Relaxed point defects in Al2MgSiN4 (Pmn21)

Each is one defect in a periodic cell, named by the atoms that it adds and removes. Nearby atoms may have rearranged, and its site needn't be the most stable one. Unless it was free, the lattice is the bulk crystal's, which may come from another functional.

One interstitial Na atom (Al16Mg8N32NaSi8, charge +1), loosely relaxed in r2SCAN:
65
Lattice="6.3249 5.3306 -4.9824 6.3249 -5.3306 -4.9824 -6.3249 5.3306 -4.9824" pbc="T T T"
N 6.326 4.554 -12.877
Al 4.755 3.56 -12.45
Al 7.897 3.559 -12.449
N 6.327 1.08 -10.688
N 1.754 3.516 -10.571
N 4.556 3.552 -10.571
N 8.096 3.552 -10.571
N 1.786 8.901 -10.571
N 3.236 0.718 -10.427
N 9.416 0.718 -10.427
N 3.142 6.083 -10.361
Al 1.716 1.659 -10.024
Al 4.752 1.78 -9.985
Al 7.9 1.78 -9.983
Mg 6.326 4.448 -9.996
Si 3.153 4.365 -9.938
Al 1.602 7.146 -9.947
Na 0.001 2.933 -9.224
N 3.16 -1.074 -8.195
N 9.491 -1.075 -8.196
N 3.159 4.239 -8.194
N -1.424 1.759 -8.078
N 1.426 1.759 -8.078
N 4.908 1.803 -8.111
N 7.743 1.803 -8.109
N -1.395 7.121 -8.079
N 1.395 7.12 -8.078
N 0.001 4.572 -7.859
N 6.326 4.565 -7.875
N 6.326 -0.733 -7.795
Mg 3.137 6.18 -7.564
Al 4.726 -1.796 -7.482
Al 7.925 -1.796 -7.482
Mg 3.182 0.857 -7.488
Mg 9.469 0.857 -7.489
Si 6.325 1.037 -7.503
Al 4.748 3.568 -7.469
Al 7.903 3.568 -7.469
Si 0 6.28 -7.455
Si 0.001 0.912 -7.441
Al -1.616 3.567 -7.396
Al 1.618 3.567 -7.396
N 6.327 1.263 -5.765
N 6.326 -4.255 -5.685
N 0.001 1.056 -5.703
N 4.572 -1.815 -5.588
N 4.541 3.571 -5.589
Mg 6.325 -0.645 -5.469
N -1.738 3.518 -5.536
N 1.74 3.518 -5.536
N 3.185 0.752 -5.377
Al 4.611 -3.671 -5.041
Si 3.174 -0.966 -4.955
Al -1.583 1.737 -4.963
Al 1.585 1.737 -4.963
Al 4.726 1.816 -4.966
Si -3.138 4.361 -4.954
Si 3.14 4.361 -4.954
Mg 6.326 4.442 -5.03
Mg 0.001 4.477 -4.99
N 3.167 -1.092 -3.212
N -1.404 1.764 -3.078
N 1.405 1.763 -3.078
Mg 3.189 0.849 -2.582
Si 0 0.939 -2.458

One interstitial Na atom (Al16Mg8N32NaSi8, charge -1), loosely relaxed in r2SCAN:
65
Lattice="6.3249 5.3306 -4.9824 6.3249 -5.3306 -4.9824 -6.3249 5.3306 -4.9824" pbc="T T T"
N 6.326 4.569 -12.867
Al 4.75 3.582 -12.419
Al 7.901 3.581 -12.419
N 6.326 1.14 -10.773
N 1.747 3.504 -10.606
N 4.54 3.594 -10.554
N 8.111 3.592 -10.554
N 1.775 8.87 -10.55
N 3.193 0.704 -10.436
N 9.46 0.703 -10.435
N 3.126 6.071 -10.354
Al 4.748 1.781 -10.091
Al 7.904 1.779 -10.09
Al 1.68 1.681 -10.014
Mg 6.326 4.431 -9.977
Si 3.114 4.361 -9.921
Al 1.518 7.066 -9.901
Na 0.002 3.189 -9.171
N 3.152 -1.043 -8.17
N 9.499 -1.043 -8.169
N 4.868 1.808 -8.231
N 7.783 1.807 -8.231
N 3.138 4.214 -8.167
N -1.42 1.763 -8.076
N 1.423 1.763 -8.077
N -1.446 7.167 -8.018
N 1.447 7.166 -8.02
N 6.325 -0.712 -7.854
N 6.326 4.55 -7.86
Si 6.326 1.093 -7.669
Si 0 6.149 -7.704
Mg 3.137 6.163 -7.551
Al 4.734 -1.789 -7.515
Al 7.916 -1.789 -7.515
Mg 3.199 0.871 -7.491
Mg 9.453 0.871 -7.492
Al 4.758 3.519 -7.452
Al 7.894 3.518 -7.452
Si 0.002 0.926 -7.442
N 0.001 4.386 -7.362
Al -1.636 3.511 -7.291
Al 1.638 3.512 -7.29
N 6.327 1.502 -6.027
N 6.326 -4.273 -5.668
N 0.001 1.058 -5.694
N 4.58 -1.828 -5.623
Mg 6.324 -0.445 -5.595
N 4.553 3.538 -5.567
N 3.201 0.74 -5.37
N -1.805 3.467 -5.444
N 1.807 3.467 -5.443
Mg 0.001 4.492 -5.202
Al 4.648 -3.65 -5.031
Mg 6.326 4.408 -5.027
Si 3.212 -0.97 -4.94
Al -1.603 1.703 -4.933
Al 1.605 1.703 -4.933
Al 4.811 1.733 -4.917
Si -3.18 4.353 -4.924
Si 3.182 4.352 -4.923
N 3.189 -1.118 -3.186
N -1.399 1.742 -3.062
N 1.4 1.742 -3.062
Mg 3.189 0.832 -2.57
Si 0 0.92 -2.438

One interstitial Na atom (Al16Mg8N32NaSi8, atomic moments summing to 0.4 μB), loosely relaxed in r2SCAN:
65
Lattice="6.3249 5.3306 -4.9824 6.3249 -5.3306 -4.9824 -6.3249 5.3306 -4.9824" pbc="T T T"
N 6.326 4.563 -12.873
Al 4.758 3.563 -12.434
Al 7.894 3.563 -12.434
N 6.327 1.151 -10.687
N 1.749 3.498 -10.616
N 4.537 3.575 -10.563
N 8.114 3.574 -10.563
N 1.776 8.873 -10.559
N 3.208 0.709 -10.425
N 9.444 0.707 -10.425
N 3.143 6.078 -10.366
Al 1.684 1.677 -10.024
Al 4.728 1.794 -10.019
Al 7.924 1.793 -10.018
Mg 6.326 4.438 -9.993
Si 3.113 4.368 -9.935
Al 1.562 7.085 -9.936
Na 0.001 3.127 -9.176
N 3.144 -1.065 -8.184
N 9.507 -1.066 -8.184
N 4.877 1.811 -8.166
N 7.774 1.811 -8.165
N 3.145 4.226 -8.184
N -1.416 1.775 -8.082
N 1.418 1.776 -8.082
N -1.396 7.124 -8.052
N 1.397 7.123 -8.052
N 6.325 4.554 -7.871
N 6.326 -0.715 -7.844
Si 6.325 1.083 -7.602
Mg 3.133 6.169 -7.558
Al 4.724 -1.802 -7.525
Al 7.927 -1.802 -7.525
Mg 3.178 0.862 -7.494
Mg 9.474 0.861 -7.494
Al 4.749 3.549 -7.461
Al 7.902 3.55 -7.461
N 0.001 4.492 -7.485
Si 0 6.243 -7.462
Si 0.001 0.926 -7.447
Al -1.633 3.544 -7.326
Al 1.635 3.544 -7.325
N 6.328 1.38 -5.911
N 6.326 -4.27 -5.68
N 0.001 1.056 -5.705
N 4.577 -1.835 -5.635
Mg 6.325 -0.564 -5.638
N 4.552 3.541 -5.576
N -1.782 3.486 -5.475
N 1.784 3.486 -5.474
N 3.183 0.746 -5.383
Mg 0.001 4.487 -5.131
Al 4.642 -3.654 -5.042
Si 3.214 -0.964 -4.953
Al -1.591 1.712 -4.952
Al 1.593 1.712 -4.952
Al 4.766 1.752 -4.954
Mg 6.326 4.418 -5.026
Si -3.169 4.353 -4.937
Si 3.172 4.352 -4.937
N 3.181 -1.105 -3.202
N -1.401 1.742 -3.077
N 1.403 1.742 -3.076
Mg 3.194 0.838 -2.576
Si 0.001 0.924 -2.451
